Relaxed structures: I41/a BaWO4(001) on Cmce Bi2TeO6(010)

1 cell of BaWO4(001) on 1 of Bi2TeO6(010), with [010] along [100]; the film is strained by −4.2% and −4.4% in the plane and +3.7% along its normal. The learned potential PET-MAD placed the film on the substrate, for up to three pairs of terminations. DFT then relaxed up to 6 Å on each side of the interface, with the rest of the substrate held and the rest of the film rigid, and the same atoms of each slab alone.

The interface (6 Ba, 12 Bi, 60 O, 6 Te and 6 W atoms), relaxed in r2SCAN+rVV10:
90
Lattice="5.362 0 0 0 5.3732 0 0 0 57.6" pbc="T T F"
O 1.271 0.973 6.665
O 3.954 1.718 6.663
Bi 2.907 0.309 7.713
Bi 0.225 2.377 7.722
O 5.21 0.562 8.987
O 2.529 2.119 8.989
O 4.227 3.772 10.305
O 1.545 4.286 10.304
Te 5.325 0.004 10.796
Te 2.643 2.679 10.797
O 3.744 1.099 11.262
O 1.063 1.587 11.26
O 2.681 3.08 12.633
O 0 4.98 12.633
Bi 0 2.739 13.647
Bi 2.681 5.321 13.647
O 1.341 4.03 14.915
O 4.021 4.03 14.915
O 1.341 1.343 14.953
O 4.021 1.343 14.953
Bi 0 0.052 16.221
Bi 2.681 2.635 16.221
O 2.681 0.393 17.235
O 0 2.293 17.235
O 1.341 4.03 18.615
O 4.021 4.03 18.615
Te 2.681 0 19.057
Te 0 2.687 19.057
O 1.341 1.343 19.498
O 4.021 1.343 19.498
O 0 3.08 20.879
O 2.681 4.98 20.879
Bi 2.681 2.739 21.893
Bi 0 5.321 21.893
O 1.341 1.343 23.199
O 4.021 1.343 23.199
O 1.341 4.03 23.16
O 4.021 4.03 23.16
Bi 2.681 0.052 24.466
Bi 0 2.635 24.466
O 0 0.393 25.481
O 2.681 2.293 25.481
O 4.273 3.813 26.818
O 1.592 4.257 26.837
Te 2.714 2.703 27.301
Te 0.028 5.363 27.311
O 3.831 1.111 27.801
O 1.16 1.584 27.806
O 2.859 3.306 29.07
O 0.143 4.787 29.099
Bi 2.305 5.107 30.314
Bi 4.978 2.916 30.468
O 1.435 3.49 31.275
O 4.007 4.494 31.415
O 4.779 2.22 32.782
O 1.417 0.308 32.857
Ba 2.678 3.534 33.663
W 0.154 1.027 33.88
O 4.143 0.123 34.564
O 1.01 1.956 35.132
O 1.186 4.543 35.742
O 4.018 3.028 36.034
Ba 2.799 0.907 36.924
W 0.098 3.661 36.872
O 0.938 2.473 37.922
O 4.811 4.944 37.918
O 3.616 2.469 39.095
O 2.128 4.943 39.094
Ba 0.191 1.018 40.136
W 2.871 3.705 40.133
O 1.635 2.961 41.173
O 4.107 4.45 41.172
O 1.637 0.273 42.357
O 4.109 1.763 42.355
W 2.873 1.02 43.395
Ba 0.19 3.705 43.394
O 2.13 2.257 44.433
O 3.619 5.16 44.437
O 4.809 2.256 45.609
O 0.935 5.155 45.61
W 0.191 1.019 46.644
Ba 2.872 3.707 46.651
O 4.292 0.311 47.677
O 1.454 1.727 47.675
O 4.229 2.983 48.882
O 1.522 4.424 48.891
W 0.19 3.704 49.849
Ba 2.871 1.021 49.951
O 0.868 2.446 50.882
O 4.867 4.96 50.88

The strained slab of I41/a BaWO4(001) alone (6 Ba, 24 O and 6 W atoms), relaxed in r2SCAN+rVV10:
36
Lattice="5.362 0 0 0 5.3732 0 0 0 32" pbc="T T F"
O 4.719 1.955 6.939
O 0.759 4.857 6.982
Ba 3.048 3.752 7.825
W 0.271 0.861 7.976
O 1.749 1.636 8.641
O 4.516 0.173 9.194
O 4.451 2.922 10.013
O 1.618 4.363 10.108
Ba 2.903 1.084 11.105
W 0.249 3.752 11.08
O 0.95 2.503 12.126
O 4.823 4.974 12.122
O 3.628 2.499 13.299
O 2.141 4.973 13.298
Ba 0.203 1.048 14.34
W 2.883 3.736 14.336
O 1.648 2.991 15.377
O 4.119 4.48 15.375
O 1.65 0.303 16.561
O 4.122 1.793 16.559
W 2.886 1.05 17.599
Ba 0.202 3.735 17.598
O 2.142 2.287 18.637
O 3.631 5.19 18.641
O 4.822 2.286 19.813
O 0.947 5.185 19.814
W 0.203 1.049 20.848
Ba 2.884 3.737 20.855
O 4.304 0.341 21.881
O 1.466 1.757 21.878
O 4.242 3.013 23.086
O 1.534 4.454 23.095
W 0.203 3.734 24.053
Ba 2.883 1.051 24.155
O 0.881 2.476 25.086
O 4.88 4.99 25.083
